Relaxed structures from a DFT study of these cases:
- Mg on Al's site in CuAl (C2/m)
- Mg on Cu's site in CuAl (C2/m)

They can include metastable forms and reference structures, such as a clean host or a free molecule. Learned potentials proposed many of the starting structures, and made any amorphous part.

A periodic cell (Al119Cu120Mg), relaxed in r2SCAN:
240
Lattice="-8.0556 -12.1939 -5.623 -8.0556 12.1939 -5.623 15.8991 0 -5.6252" pbc="T T T"
Cu -0.198 0 -16.855
Cu -2.387 0 -15.553
Al -0.145 0 -14.259
Al -2.168 -2.039 -14.047
Al -2.168 2.039 -14.047
Al 1.802 -2.035 -13.841
Al -4.191 0 -13.842
Al 1.802 2.035 -13.841
Cu 5.702 -8.114 -12.592
Cu -0.291 -6.097 -12.596
Cu 5.696 -4.063 -12.6
Cu -0.286 -2.034 -12.591
Cu -6.281 0 -12.599
Cu 5.694 0 -12.6
Cu -0.286 2.034 -12.591
Cu 5.696 4.063 -12.6
Cu -0.291 6.097 -12.596
Cu 5.702 8.114 -12.592
Cu 4.05 -6.092 -12.533
Cu -1.935 -4.067 -12.525
Cu -7.926 -2.033 -12.536
Cu 4.05 -2.031 -12.53
Cu -1.937 0 -12.529
Cu -7.926 2.033 -12.536
Cu 4.05 2.031 -12.53
Cu -1.935 4.067 -12.525
Cu 4.05 6.092 -12.533
Al 6.401 -10.158 -11.259
Al 0.408 -8.132 -11.277
Al 6.391 -6.094 -11.27
Al 0.405 -4.065 -11.267
Cu -10.123 -2.032 -11.252
Al -5.586 -2.033 -11.275
Al 6.385 -2.034 -11.274
Al -11.574 0 -11.274
Al 0.402 0 -11.265
Cu -10.123 2.032 -11.252
Al -5.586 2.033 -11.275
Al 6.385 2.034 -11.274
Al 0.405 4.065 -11.267
Al 6.391 6.094 -11.27
Al 0.408 8.132 -11.277
Al 6.401 10.158 -11.259
Al 3.304 -8.121 -11.216
Al -2.683 -6.098 -11.221
Cu 1.855 -6.096 -11.247
Cu -4.134 -4.065 -11.247
Al 3.307 -4.063 -11.222
Al -2.681 -2.033 -11.219
Cu 1.855 -2.032 -11.242
Al -8.67 0 -11.229
Cu -4.134 0 -11.247
Al 3.306 0 -11.22
Al -2.681 2.033 -11.219
Cu 1.855 2.032 -11.242
Cu -4.134 4.065 -11.247
Al 3.307 4.063 -11.222
Al -2.683 6.098 -11.221
Cu 1.855 6.096 -11.247
Al 3.304 8.121 -11.216
Cu 5.648 -8.127 -9.961
Cu -0.341 -6.098 -9.964
Cu -6.333 -4.067 -9.969
Cu 5.646 -4.064 -9.962
Cu -12.317 -2.031 -9.964
Cu -0.341 -2.033 -9.959
Cu -6.33 0 -9.965
Cu 5.646 0 -9.962
Cu -12.317 2.031 -9.964
Cu -0.341 2.033 -9.959
Cu -6.333 4.067 -9.969
Cu 5.646 4.064 -9.962
Cu -0.341 6.098 -9.964
Cu 5.648 8.127 -9.961
Cu 4.006 -10.151 -9.881
Cu -1.985 -8.132 -9.9
Cu 4.001 -6.094 -9.894
Cu -1.986 -4.066 -9.896
Cu -7.982 -2.034 -9.903
Cu 3.999 -2.032 -9.894
Cu -13.962 0 -9.894
Cu -1.987 0 -9.895
Cu -7.982 2.034 -9.903
Cu 3.999 2.032 -9.894
Cu -1.986 4.066 -9.896
Cu 4.001 6.094 -9.894
Cu -1.985 8.132 -9.9
Cu 4.006 10.151 -9.881
Al 1.911 -10.162 -8.656
Al -4.076 -8.131 -8.654
Al -10.067 -6.094 -8.651
Al 1.91 -6.094 -8.65
Al -4.078 -4.068 -8.656
Al 7.898 -4.069 -8.654
Al -10.07 -2.035 -8.653
Al -4.077 0 -8.652
Al 7.921 0 -8.658
Al -10.07 2.035 -8.653
Al -4.078 4.068 -8.656
Al 7.898 4.069 -8.654
Al -10.067 6.094 -8.651
Al 1.91 6.094 -8.65
Al -4.076 8.131 -8.654
Al 1.911 10.162 -8.656
Al 7.901 -8.129 -8.649
Al 1.909 -2.031 -8.645
Al 1.909 2.031 -8.645
Al 7.901 8.129 -8.649
Al -0.104 -8.129 -8.439
Al -6.095 -6.098 -8.438
Al 5.883 -6.096 -8.433
Al -12.083 -4.062 -8.434
Al -0.108 -4.065 -8.432
Al -6.1 -2.039 -8.447
Al 5.887 -2.031 -8.439
Al -12.083 0 -8.434
Al -0.108 0 -8.431
Al -6.1 2.039 -8.447
Al 5.887 2.031 -8.439
Al -12.083 4.062 -8.434
Al -0.108 4.065 -8.432
Al -6.095 6.098 -8.438
Al 5.883 6.096 -8.433
Al -0.104 8.129 -8.439
Al -2.121 -10.163 -8.226
Al -8.11 -8.124 -8.218
Al 3.866 -8.126 -8.215
Al -2.122 -6.1 -8.221
Al 9.855 -6.1 -8.22
Al -8.113 -4.065 -8.222
Al 3.864 -4.063 -8.217
Al 9.848 -2.065 -8.244
Al -2.123 -2.032 -8.215
Al -8.123 0 -8.235
Al 3.866 0 -8.217
Al -2.123 2.032 -8.215
Al 9.848 2.065 -8.244
Al -8.113 4.065 -8.222
Al 3.864 4.063 -8.217
Al -2.122 6.1 -8.221
Al 9.855 6.1 -8.22
Al -8.11 8.124 -8.218
Al 3.866 8.126 -8.215
Al -2.121 10.163 -8.226
Cu -4.211 -10.162 -6.978
Cu 1.774 -8.128 -6.975
Cu -4.213 -6.1 -6.977
Cu 1.772 -4.062 -6.971
Cu -4.218 -2.043 -6.991
Cu 7.767 -2.034 -6.978
Cu 1.773 0 -6.97
Cu -4.218 2.043 -6.991
Cu 7.767 2.034 -6.978
Cu 1.772 4.062 -6.971
Cu -4.213 6.1 -6.977
Cu 1.774 8.128 -6.975
Cu -4.211 10.162 -6.978
Cu -5.858 -8.13 -6.909
Cu 0.129 -6.096 -6.907
Cu -5.86 -4.067 -6.91
Cu 6.116 -4.065 -6.908
Cu 12.131 -2.063 -6.87
Cu 0.122 -2.031 -6.899
Cu -5.881 0 -6.941
Cu 6.126 0 -6.915
Cu 13.773 0 -6.912
Cu 0.122 2.031 -6.899
Cu 12.131 2.063 -6.87
Cu -5.86 4.067 -6.91
Cu 6.116 4.065 -6.908
Cu 0.129 6.096 -6.907
Cu -5.858 8.13 -6.909
Al 2.471 -6.095 -5.65
Al -3.516 -4.073 -5.655
Al -3.563 0 -5.682
Al 8.469 0 -5.658
Al -3.516 4.073 -5.655
Al 2.471 6.095 -5.65
Al -6.597 -10.16 -5.597
Cu -8.051 -8.126 -5.618
Al -3.52 -8.131 -5.649
Al -0.617 -8.129 -5.604
Al -6.603 -6.1 -5.601
Cu -2.067 -6.098 -5.625
Cu -8.06 -4.068 -5.628
Al -0.62 -4.062 -5.594
Cu 3.922 -4.063 -5.624
Al -6.614 -2.036 -5.613
Cu -2.08 -2.023 -5.608
Al 2.468 -2.031 -5.644
Al 5.375 -2.031 -5.604
Cu 9.924 -2.023 -5.64
Cu -8.07 0 -5.639
Al -0.625 0 -5.591
Cu 3.922 0 -5.624
Al 11.406 0 -5.566
Al -6.614 2.036 -5.613
Cu -2.08 2.023 -5.608
Al 2.468 2.031 -5.644
Al 5.375 2.031 -5.604
Cu 9.924 2.023 -5.64
Cu -8.06 4.068 -5.628
Al -0.62 4.062 -5.594
Cu 3.922 4.063 -5.624
Al -6.603 6.1 -5.601
Cu -2.067 6.098 -5.625
Cu -8.051 8.126 -5.618
Al -3.52 8.131 -5.649
Al -0.617 8.129 -5.604
Al -6.597 10.16 -5.597
Cu -4.288 -2.063 -4.378
Cu -4.288 2.063 -4.378
Cu -5.909 -8.131 -4.272
Cu -4.262 -6.102 -4.338
Cu 0.078 -6.097 -4.275
Cu -5.914 -4.08 -4.279
Cu 1.727 -4.065 -4.34
Cu 0.077 -2.034 -4.27
Cu 7.722 -2.031 -4.349
Cu -5.93 0 -4.336
Cu 1.717 0 -4.333
Cu 6.07 0 -4.278
Cu 0.077 2.034 -4.27
Cu 7.722 2.031 -4.349
Cu -5.914 4.08 -4.279
Cu 1.727 4.065 -4.34
Cu -4.262 6.102 -4.338
Cu 0.078 6.097 -4.275
Cu -5.909 8.131 -4.272
Al -2.004 -2.065 -3.004
Al 3.978 0 -3.031
Al -2.004 2.065 -3.004
Al -4.028 -4.06 -2.811
Al 1.957 -2.031 -2.81
Mg -4.028 0 -2.811
Al 7.952 0 -2.818
Al 1.957 2.031 -2.81
Al -4.028 4.06 -2.811
Al -0.077 0 -2.59
Cu 2.197 0 -1.286

A periodic cell (Al119Cu120Mg), relaxed in r2SCAN:
240
Lattice="-8.0556 -12.1939 -5.623 -8.0556 12.1939 -5.623 15.8991 0 -5.6252" pbc="T T T"
Cu -2.408 0.003 -15.578
Al -0.155 0.003 -14.273
Al -2.168 -2.032 -14.065
Al -2.174 2.035 -14.056
Al 1.798 -2.032 -13.844
Al -4.192 0 -13.841
Al 1.8 2.034 -13.844
Cu 5.697 -8.129 -12.599
Cu -0.29 -6.098 -12.597
Cu 5.697 -4.065 -12.6
Cu -0.292 -2.032 -12.598
Cu -6.282 0.002 -12.596
Cu 5.697 0.001 -12.6
Cu -0.29 2.034 -12.597
Cu 5.697 4.064 -12.599
Cu -0.292 6.096 -12.598
Cu 5.688 8.099 -12.573
Cu 4.05 -6.096 -12.531
Cu -1.938 -4.065 -12.534
Cu -7.928 -2.032 -12.53
Cu 4.049 -2.032 -12.533
Cu -1.938 0 -12.534
Cu -7.927 2.033 -12.53
Cu 4.05 2.031 -12.531
Cu -1.937 4.064 -12.532
Cu 4.045 6.087 -12.527
Al 6.394 -10.155 -11.263
Al 0.402 -8.129 -11.27
Al 6.388 -6.098 -11.274
Cu -4.135 -4.065 -11.251
Al 0.403 -4.066 -11.275
Al -5.586 -2.032 -11.275
Al 6.386 -2.032 -11.273
Al -11.575 0 -11.271
Cu -4.135 0.001 -11.251
Al 0.403 0.001 -11.275
Al -5.585 2.033 -11.271
Al 6.388 2.033 -11.274
Al 0.402 4.064 -11.27
Al 6.394 6.09 -11.263
Al 0.4 8.128 -11.272
Al 6.368 10.162 -11.286
Al 3.305 -8.127 -11.221
Al -2.682 -6.097 -11.224
Cu 1.855 -6.097 -11.247
Al 3.307 -4.065 -11.223
Cu 7.837 -4.068 -11.249
Cu -10.123 -2.032 -11.246
Al -2.683 -2.032 -11.229
Cu 1.856 -2.032 -11.249
Al -8.673 0 -11.222
Al 3.307 0 -11.223
Cu 7.837 0.003 -11.249
Cu -10.123 2.033 -11.246
Al -2.682 2.032 -11.224
Cu 1.855 2.032 -11.247
Cu -4.132 4.064 -11.246
Al 3.305 4.063 -11.221
Al -2.676 6.094 -11.222
Cu 1.853 6.096 -11.245
Al 3.307 8.129 -11.218
Cu 7.84 8.132 -11.245
Cu 7.84 12.191 -11.245
Cu 5.646 -8.127 -9.963
Cu -0.341 -6.096 -9.964
Cu -6.332 -4.065 -9.967
Cu 5.646 -4.066 -9.965
Cu -12.32 -2.032 -9.964
Cu -0.336 -2.032 -9.968
Cu -6.332 0 -9.967
Cu 5.646 0.001 -9.965
Cu -12.319 2.033 -9.964
Cu -0.341 2.032 -9.964
Cu -6.328 4.062 -9.962
Cu 5.646 4.063 -9.963
Cu -0.339 6.095 -9.962
Cu 5.648 8.126 -9.955
Cu 4.001 -10.16 -9.897
Cu -1.987 -8.127 -9.896
Cu 3.999 -6.097 -9.896
Cu -1.988 -4.067 -9.904
Cu -7.978 -2.032 -9.897
Cu 4.003 -2.032 -9.899
Cu -13.966 0.002 -9.895
Cu -1.988 0.002 -9.904
Cu -7.977 2.031 -9.896
Cu 3.999 2.032 -9.896
Cu -1.987 4.062 -9.896
Cu 4.001 6.096 -9.897
Cu -1.984 8.128 -9.897
Cu 3.996 10.162 -9.889
Al 1.911 -10.16 -8.651
Al 7.9 -8.129 -8.653
Al -10.067 -6.097 -8.65
Al 1.909 -6.098 -8.65
Al -4.079 -4.069 -8.654
Al 7.896 -4.064 -8.65
Al -10.067 -2.032 -8.65
Al 1.916 -2.032 -8.658
Al -4.079 0.004 -8.654
Al 7.896 -0.001 -8.65
Al -10.067 2.033 -8.65
Al 1.909 2.034 -8.65
Al 7.9 4.064 -8.653
Al -10.07 6.118 -8.65
Al 1.911 6.095 -8.651
Al -4.074 8.129 -8.651
Al -4.076 -8.125 -8.65
Al -4.076 4.061 -8.65
Al 7.901 8.126 -8.65
Al 1.909 10.162 -8.647
Al -0.106 -8.127 -8.434
Al -6.094 -6.095 -8.434
Al 5.883 -6.097 -8.436
Al -12.084 -4.065 -8.435
Al -0.111 -4.067 -8.434
Al 11.854 -4.062 -8.423
Al -6.096 -2.032 -8.441
Al 5.882 -2.032 -8.436
Al -12.084 0.001 -8.435
Al -0.111 0.003 -8.434
Al 11.854 -0.003 -8.423
Al -6.094 2.031 -8.434
Al 5.883 2.032 -8.436
Al -12.082 4.065 -8.436
Al -0.106 4.063 -8.434
Al -6.088 6.097 -8.438
Al 5.882 6.095 -8.433
Al -0.106 8.128 -8.435
Al -2.132 -2.032 -8.258
Al -2.122 -10.16 -8.22
Al -8.113 -8.131 -8.22
Al 3.865 -8.128 -8.218
Al -2.123 -6.096 -8.219
Al 9.854 -6.095 -8.22
Al -8.11 -4.065 -8.218
Al 3.865 -4.065 -8.221
Al 9.857 -2.032 -8.215
Al -8.11 0.001 -8.218
Al 3.865 0.001 -8.221
Al -2.123 2.032 -8.219
Al 9.854 2.03 -8.22
Al -8.113 4.067 -8.22
Al 3.865 4.063 -8.218
Al -2.122 6.095 -8.22
Al 9.855 6.095 -8.221
Al -8.09 8.097 -8.213
Al 3.863 8.129 -8.218
Al -2.124 10.162 -8.22
Cu -4.21 -10.159 -6.973
Cu 1.775 -8.129 -6.973
Cu -4.212 -6.089 -6.97
Cu 1.775 -4.064 -6.972
Cu -4.215 -2.032 -6.992
Cu 7.763 -2.032 -6.975
Cu 1.775 0 -6.972
Cu 13.744 0.031 -6.95
Cu -4.212 2.025 -6.97
Cu 7.764 2.034 -6.975
Cu 1.775 4.065 -6.973
Cu -4.21 6.094 -6.973
Cu 1.773 8.128 -6.973
Cu -4.215 10.162 -6.976
Cu -5.859 -8.128 -6.908
Cu 0.129 -6.092 -6.902
Cu -5.856 -4.062 -6.901
Cu 6.118 -4.065 -6.908
Cu 0.136 -2.032 -6.939
Cu 12.094 -2.032 -6.891
Cu -5.856 -0.003 -6.901
Cu 6.118 0.001 -6.908
Cu 0.129 2.027 -6.902
Cu 12.101 2.042 -6.904
Cu -5.859 4.064 -6.908
Cu 6.119 4.066 -6.909
Cu 0.129 6.096 -6.907
Cu -5.852 8.128 -6.901
Al 2.476 -6.101 -5.652
Cu -2.058 -2.032 -5.718
Al 2.492 -2.032 -5.653
Al 2.476 2.036 -5.652
Al -6.605 -10.161 -5.601
Cu -8.055 -8.128 -5.624
Al -3.52 -8.128 -5.649
Al -0.614 -8.131 -5.599
Al -6.606 -6.098 -5.6
Cu -2.066 -6.099 -5.623
Al -3.509 -4.056 -5.627
Al -0.619 -4.059 -5.577
Cu 3.931 -4.069 -5.629
Al -6.625 -2.032 -5.606
Al 5.377 -2.032 -5.598
Cu 9.904 -2.032 -5.617
Al -3.509 -0.009 -5.627
Al -0.619 -0.006 -5.577
Cu 3.931 0.005 -5.629
Al 8.456 0.001 -5.649
Al 11.363 0 -5.595
Al -6.606 2.033 -5.6
Cu -2.066 2.035 -5.623
Al 5.38 2.035 -5.599
Cu 9.908 2.033 -5.622
Cu -8.055 4.063 -5.624
Al -3.52 4.063 -5.649
Al -0.614 4.066 -5.599
Cu 3.923 4.066 -5.623
Al -6.605 6.097 -5.601
Cu -2.067 6.097 -5.623
Al 2.47 6.097 -5.648
Al -3.519 8.129 -5.648
Al -0.617 8.129 -5.599
Al -6.608 10.162 -5.59
Cu -4.323 -2.032 -4.388
Cu 0.168 -2.032 -4.36
Cu -5.909 -8.129 -4.274
Cu -4.265 -6.097 -4.34
Cu 0.083 -6.106 -4.275
Cu -5.921 -4.069 -4.274
Cu 1.748 -4.075 -4.345
Cu 7.714 -2.032 -4.339
Cu -5.921 0.004 -4.274
Cu 1.748 0.011 -4.345
Cu 6.071 0.002 -4.274
Cu -4.265 2.033 -4.34
Cu 0.083 2.041 -4.275
Cu 7.716 2.034 -4.339
Cu -5.909 4.064 -4.274
Cu 1.727 4.067 -4.339
Cu -4.264 6.097 -4.341
Cu 0.079 6.099 -4.273
Cu -5.91 8.128 -4.272
Mg -1.989 -2.032 -3.096
Al 3.981 0 -3.028
Al -2.015 2.011 -3.027
Al 1.939 -2.032 -2.799
Al 7.95 0.001 -2.812
Al 1.967 2.033 -2.815
Al -4.026 4.065 -2.813
Al -0.034 0.033 -2.59
Cu 2.203 0.001 -1.278

A periodic cell (Al119Cu120Mg), relaxed in r2SCAN:
240
Lattice="-8.0556 -12.1939 -5.623 -8.0556 12.1939 -5.623 15.8991 0 -5.6252" pbc="T T T"
Cu -2.412 0.034 -15.57
Al -0.166 -0.013 -14.297
Al -2.185 -2.032 -14.055
Al -2.176 2.042 -14.055
Al 1.8 -2.032 -13.844
Al -4.196 0.001 -13.847
Al 1.797 2.029 -13.846
Cu 5.698 -8.124 -12.597
Cu -0.291 -6.096 -12.599
Cu 5.7 -4.063 -12.597
Cu -0.292 -2.032 -12.6
Cu -6.281 0.002 -12.597
Cu 5.7 -0.002 -12.597
Cu -0.291 2.032 -12.599
Cu 5.698 4.059 -12.597
Cu -0.292 6.097 -12.597
Cu 5.68 8.074 -12.612
Cu 4.051 -6.095 -12.531
Cu -1.937 -4.069 -12.535
Cu -7.926 -2.032 -12.532
Cu 4.051 -2.032 -12.53
Cu -1.937 0.004 -12.535
Cu -7.927 2.034 -12.53
Cu 4.051 2.03 -12.531
Cu -1.939 4.066 -12.53
Cu 4.042 6.083 -12.535
Al 6.391 -10.155 -11.27
Al 0.404 -8.13 -11.273
Al 6.39 -6.094 -11.271
Cu -4.133 -4.065 -11.25
Al 0.4 -4.064 -11.277
Al -5.585 -2.032 -11.274
Al 6.39 -2.032 -11.27
Al -11.575 0.002 -11.271
Cu -4.133 0 -11.25
Al 0.4 -0.001 -11.277
Al -5.586 2.033 -11.275
Al 6.39 2.029 -11.271
Al 0.404 4.065 -11.273
Al 6.391 6.09 -11.27
Al 0.408 8.13 -11.273
Mg 6.428 10.162 -11.314
Al 3.304 -8.126 -11.222
Al -2.681 -6.097 -11.22
Cu 1.855 -6.096 -11.249
Al 3.306 -4.063 -11.223
Cu -10.12 -2.032 -11.247
Al -2.678 -2.032 -11.23
Cu 1.854 -2.032 -11.246
Al -8.669 0.001 -11.222
Al 3.306 -0.001 -11.223
Cu -10.119 2.034 -11.247
Al -2.681 2.032 -11.22
Cu 1.855 2.032 -11.249
Cu -4.135 4.066 -11.246
Al 3.304 4.061 -11.222
Al -2.683 6.098 -11.22
Cu 1.857 6.103 -11.248
Al 3.336 8.133 -11.226
Cu 5.648 -8.123 -9.964
Cu -0.339 -6.095 -9.964
Cu -6.329 -4.065 -9.965
Cu 5.646 -4.063 -9.962
Cu -12.309 -2.032 -9.957
Cu -0.34 -2.032 -9.963
Cu -6.329 0 -9.965
Cu 5.646 -0.002 -9.962
Cu -12.307 2.038 -9.957
Cu -0.339 2.031 -9.964
Cu -6.328 4.064 -9.962
Cu 5.648 4.058 -9.964
Cu -0.34 6.097 -9.965
Cu 3.996 -10.15 -9.895
Cu -1.985 -8.128 -9.899
Cu 3.999 -6.093 -9.896
Cu -1.987 -4.064 -9.898
Cu -7.975 -2.032 -9.897
Cu 3.998 -2.032 -9.894
Cu -13.955 0.007 -9.891
Cu -1.987 -0.001 -9.898
Cu -7.976 2.033 -9.897
Cu 3.999 2.029 -9.896
Cu -1.985 4.063 -9.899
Cu 3.996 6.086 -9.895
Cu -1.987 8.129 -9.898
Cu 5.643 8.096 -9.947
Cu 3.991 10.162 -9.893
Al 1.909 -10.158 -8.651
Al -4.075 -8.128 -8.653
Al 7.9 -8.129 -8.651
Al -4.077 -4.063 -8.653
Al 7.897 -4.066 -8.651
Al -4.077 -0.001 -8.653
Al 7.897 0.001 -8.651
Al -4.075 4.064 -8.653
Al 7.9 4.065 -8.651
Al -10.072 6.087 -8.657
Al 1.909 6.093 -8.651
Al -4.075 8.127 -8.651
Al 7.889 8.142 -8.674
Al 1.907 10.162 -8.652
Al -10.063 -6.095 -8.648
Al 1.91 -6.095 -8.65
Al -10.063 -2.032 -8.649
Al 1.909 -2.032 -8.647
Al -10.063 2.031 -8.648
Al 1.91 2.03 -8.65
Al -0.106 -8.128 -8.436
Al -6.093 -6.095 -8.439
Al 5.881 -6.094 -8.434
Al -12.079 -4.065 -8.432
Al -0.106 -4.064 -8.435
Al -6.093 -2.032 -8.438
Al 5.88 -2.032 -8.434
Al -12.079 0 -8.432
Al -0.106 -0.001 -8.435
Al -6.093 2.03 -8.439
Al 5.881 2.03 -8.434
Al -12.083 4.063 -8.434
Al -0.106 4.064 -8.436
Al -6.097 6.095 -8.43
Al 5.88 6.087 -8.432
Al -0.106 8.128 -8.436
Al -2.12 -10.159 -8.221
Al -8.112 -8.127 -8.22
Al 3.863 -8.125 -8.219
Al -2.122 -6.095 -8.222
Al 9.851 -6.1 -8.223
Al -8.111 -4.064 -8.221
Al 3.863 -4.063 -8.217
Al -2.123 -2.032 -8.22
Al 9.841 -2.032 -8.228
Al -8.111 0 -8.221
Al 3.863 -0.002 -8.217
Al -2.122 2.031 -8.222
Al 9.851 2.036 -8.223
Al -8.112 4.063 -8.22
Al 3.863 4.06 -8.219
Al -2.12 6.095 -8.221
Al 9.853 6.101 -8.223
Al -8.122 8.137 -8.2
Al 3.86 8.128 -8.224
Al -2.123 10.162 -8.221
Cu -4.206 -10.156 -6.976
Cu 1.774 -8.126 -6.972
Cu -4.212 -6.096 -6.977
Cu 1.773 -4.064 -6.969
Cu -4.213 -2.032 -6.977
Cu 7.76 -2.032 -6.972
Cu 1.773 -0.001 -6.969
Cu 13.735 0.056 -6.989
Cu -4.212 2.031 -6.977
Cu 7.763 2.032 -6.974
Cu 1.774 4.061 -6.972
Cu -4.206 6.091 -6.976
Cu 1.774 8.128 -6.974
Cu -4.209 10.162 -6.973
Cu -5.857 -8.122 -6.911
Cu 0.128 -6.095 -6.907
Cu -5.86 -4.063 -6.909
Cu 6.116 -4.064 -6.906
Cu 0.126 -2.032 -6.903
Cu 12.072 -2.032 -6.944
Cu -5.86 -0.001 -6.909
Cu 6.116 0 -6.906
Cu 0.128 2.03 -6.907
Cu 12.098 2.046 -6.912
Cu -5.857 4.057 -6.911
Cu 6.116 4.063 -6.907
Cu 0.129 6.095 -6.907
Cu -5.849 8.122 -6.911
Al -3.517 -8.128 -5.65
Al -3.517 4.064 -5.65
Al 2.47 6.096 -5.652
Cu -8.021 -12.131 -5.626
Al -6.576 -10.144 -5.595
Cu -8.055 -8.125 -5.623
Al -0.613 -8.127 -5.599
Al -6.606 -6.095 -5.603
Cu -2.067 -6.096 -5.626
Al 2.467 -6.095 -5.645
Cu -8.057 -4.064 -5.624
Al -3.521 -4.064 -5.648
Al -0.617 -4.064 -5.593
Cu 3.918 -4.064 -5.621
Al -6.605 -2.032 -5.602
Cu -2.07 -2.032 -5.62
Al 2.464 -2.032 -5.642
Al 5.371 -2.032 -5.598
Cu 9.911 -2.032 -5.625
Cu -8.057 0 -5.624
Al -3.521 0 -5.648
Al -0.617 0 -5.593
Cu 3.918 0 -5.621
Al 8.463 -0.001 -5.65
Al 11.392 -0.004 -5.603
Al -6.606 2.03 -5.603
Cu -2.067 2.032 -5.626
Al 2.467 2.031 -5.645
Al 5.372 2.032 -5.597
Cu 9.912 2.027 -5.625
Cu -8.055 4.06 -5.623
Al -0.613 4.063 -5.599
Cu 3.921 4.063 -5.623
Al -6.576 6.079 -5.595
Cu -2.064 6.095 -5.624
Cu -8.021 8.066 -5.626
Al -3.519 8.127 -5.648
Al -0.614 8.129 -5.599
Al -6.564 10.162 -5.594
Cu -5.909 -8.123 -4.271
Cu -4.269 -6.1 -4.348
Cu 0.079 -6.096 -4.271
Cu -5.915 -4.066 -4.277
Cu 1.72 -4.064 -4.327
Cu -4.272 -2.032 -4.342
Cu 0.076 -2.032 -4.269
Cu 7.713 -2.032 -4.342
Cu -5.915 0.002 -4.277
Cu 1.72 0 -4.327
Cu 6.068 0 -4.275
Cu -4.269 2.036 -4.348
Cu 0.079 2.032 -4.271
Cu 7.716 2.032 -4.342
Cu -5.909 4.059 -4.271
Cu 1.727 4.065 -4.339
Cu -4.251 6.092 -4.334
Cu 0.08 6.096 -4.274
Cu -5.899 8.122 -4.268
Al -2.026 -2.032 -3.033
Al 3.981 0.003 -3.028
Al -2.016 2.042 -3.034
Al -4.037 -4.071 -2.816
Al 1.959 -2.032 -2.805
Al -4.037 0.007 -2.816
Al 7.95 0.001 -2.813
Al 1.958 2.034 -2.807
Al -4.027 4.066 -2.811
Al -0.066 -0.008 -2.577
Cu 2.207 0.007 -1.288
